Relaxed point defects in Zn2In2O5 (R3m)

Each is one defect in a periodic cell, named by the atoms that it adds and removes. Nearby atoms may have rearranged, and its site needn't be the most stable one. Unless it was free, the lattice is the bulk crystal's, which may come from another functional.

One interstitial H atom (HIn18O45Zn18, atomic moments summing to 0.7 μB), loosely relaxed in r2SCAN:
82
Lattice="-10.2988 0 0 -5.1494 8.919 0 -1.7165 -0.991 -11.3694" pbc="T T T"
Zn -6.9 1.973 -11.303
Zn -3.425 1.975 -11.301
Zn -5.161 4.974 -11.301
O -5.157 0.917 -10.827
O -11.976 0.966 -10.798
O -8.642 0.962 -10.806
O -10.305 3.944 -10.809
O -13.681 3.998 -10.829
O -6.938 4.003 -10.825
O -12.03 6.943 -10.81
O -8.575 6.945 -10.791
O -15.456 6.989 -10.799
H -10.275 5.947 -10.05
O -6.878 1.977 -8.937
O -3.437 1.983 -8.917
O -5.151 4.955 -8.923
In -10.3 3.991 -8.651
In -11.992 6.922 -8.655
In -12.02 0.988 -8.62
In -8.595 0.987 -8.626
In -5.157 0.998 -8.632
In -13.741 3.96 -8.628
In -6.86 3.955 -8.629
In -15.453 6.937 -8.618
In -8.613 6.919 -8.631
O -10.307 1.999 -8.481
O -13.719 7.917 -8.524
O -6.885 7.919 -8.504
O -12.037 4.941 -8.353
O -8.563 4.936 -8.321
O -10.305 7.953 -8.317
O -8.541 1.016 -6.453
O -5.15 1.082 -6.471
O -13.796 3.93 -6.465
O -6.79 3.925 -6.468
O -12.07 1.018 -6.448
O -10.31 3.959 -6.412
O -15.45 6.884 -6.449
O -12.039 6.941 -6.418
O -8.576 6.945 -6.402
Zn -10.312 2 -5.968
Zn -8.581 4.947 -5.973
Zn -12.025 4.958 -5.968
Zn -13.727 7.924 -5.963
Zn -10.315 7.938 -5.983
Zn -6.88 7.929 -5.96
Zn -6.852 1.993 -5.893
Zn -3.452 2.002 -5.87
Zn -5.141 4.935 -5.868
O -10.301 1.974 -3.995
O -12.038 4.943 -3.981
O -8.565 4.935 -3.999
O -13.74 7.933 -3.99
O -6.842 7.943 -3.998
O -10.309 7.955 -4.003
O -6.856 1.989 -3.947
O -3.436 2.001 -3.929
O -5.135 4.946 -3.928
In -8.58 6.939 -3.054
In -8.584 0.989 -2.995
In -5.146 0.991 -2.95
In -1.709 0.995 -2.97
In -10.303 3.963 -3.008
In -12.016 6.933 -3.006
In -5.141 6.94 -2.967
In -6.862 3.966 -2.95
In -3.421 3.97 -2.894
O -3.423 -0.029 -1.969
O -8.59 2.973 -1.952
O -10.278 5.954 -1.981
O -6.883 5.965 -1.968
O -10.296 -0.001 -1.941
O -6.866 -0.012 -1.95
O -11.99 2.965 -1.899
O -5.156 2.967 -1.895
O -13.723 5.965 -1.899
Zn -10.321 5.937 -0.051
Zn -10.261 0.027 -0.003
Zn -6.917 0.019 -0.011
Zn -3.442 0.007 -0.044
Zn -8.596 2.922 -0.016
Zn -6.87 5.943 -0.043

One Zn vacancy (In18O45Zn17), relaxed in r2SCAN:
80
Lattice="10.2988 0 0 -5.1494 -8.919 0 13.7317 7.928 -11.3694" pbc="T T T"
Zn 18.876 4.952 -11.265
O 12.053 1.013 -10.788
O 15.465 1.055 -10.83
O 13.796 3.946 -10.83
O 17.126 3.942 -10.771
O 20.689 4 -10.848
O 18.958 6.998 -10.848
O 18.919 1.526 -10.711
O 15.931 6.702 -10.711
O 15.667 -1.079 -9.01
O 12.049 5.189 -9.01
O 8.581 -0.992 -8.892
O 18.908 4.971 -8.794
In 10.345 -1.965 -8.722
In 13.823 -1.94 -8.694
In 15.479 0.939 -8.692
In 8.62 1.023 -8.722
In 10.38 4.022 -8.694
In 13.702 4.017 -8.692
In 12.038 1.004 -8.635
In 17.168 3.966 -8.639
O 13.777 2.008 -8.473
O 12.088 -0.974 -8.35
O 10.35 2.036 -8.35
O 17.16 1.97 -8.308
O 15.435 4.957 -8.308
In 6.988 -1.912 -8.148
O 13.8 -1.997 -6.49
O 10.259 -1.923 -6.472
O 8.614 0.927 -6.472
O 15.425 0.866 -6.498
O 10.32 4.031 -6.49
O 13.612 4.007 -6.498
O 12.03 1 -6.366
O 17.226 3.999 -6.43
O 6.872 -1.979 -6.138
Zn 13.754 1.995 -6.062
Zn 10.289 -3.931 -6.032
Zn 11.996 -0.987 -5.974
Zn 6.889 1.957 -6.032
Zn 10.293 1.964 -5.974
Zn 3.453 -3.952 -5.925
Zn 6.832 -4.037 -5.807
Zn 5.069 -0.984 -5.807
Zn 8.711 -0.917 -5.784
O 10.258 -3.973 -4.051
O 6.838 1.952 -4.051
O 13.784 2.012 -4.085
O 3.428 -3.967 -3.966
O 6.775 -4.009 -3.899
O 5.065 -1.048 -3.899
O 8.558 -1.005 -3.877
O 11.873 -0.97 -3.917
O 10.246 1.848 -3.917
In 12.109 1.045 -3.154
In 1.676 -4.978 -3.075
In 8.571 -4.981 -3.012
In 5.121 0.994 -3.012
In 5.097 -4.999 -2.906
In 10.205 -2.061 -2.886
In 3.369 -2.005 -2.906
In 6.799 -2.02 -2.888
In 8.467 0.95 -2.886
O -0.014 -5.954 -1.984
O 3.366 -5.971 -1.969
O 6.872 -6.025 -1.992
O 8.518 -3.108 -1.968
O 1.661 -3.018 -1.969
O 3.367 0.045 -1.992
O 6.717 0.011 -1.968
O 5.083 -3.011 -1.861
O 9.558 -0.428 -1.391
O 8.762 -0.887 -0.203
Zn 1.778 -8.873 -0.013
Zn 0.03 -5.929 -0.039
Zn 3.451 -5.899 -0.02
Zn 6.912 -5.894 -0.043
Zn 1.766 -2.981 -0.02
Zn -1.646 -2.943 -0.013
Zn 3.502 0.014 -0.043
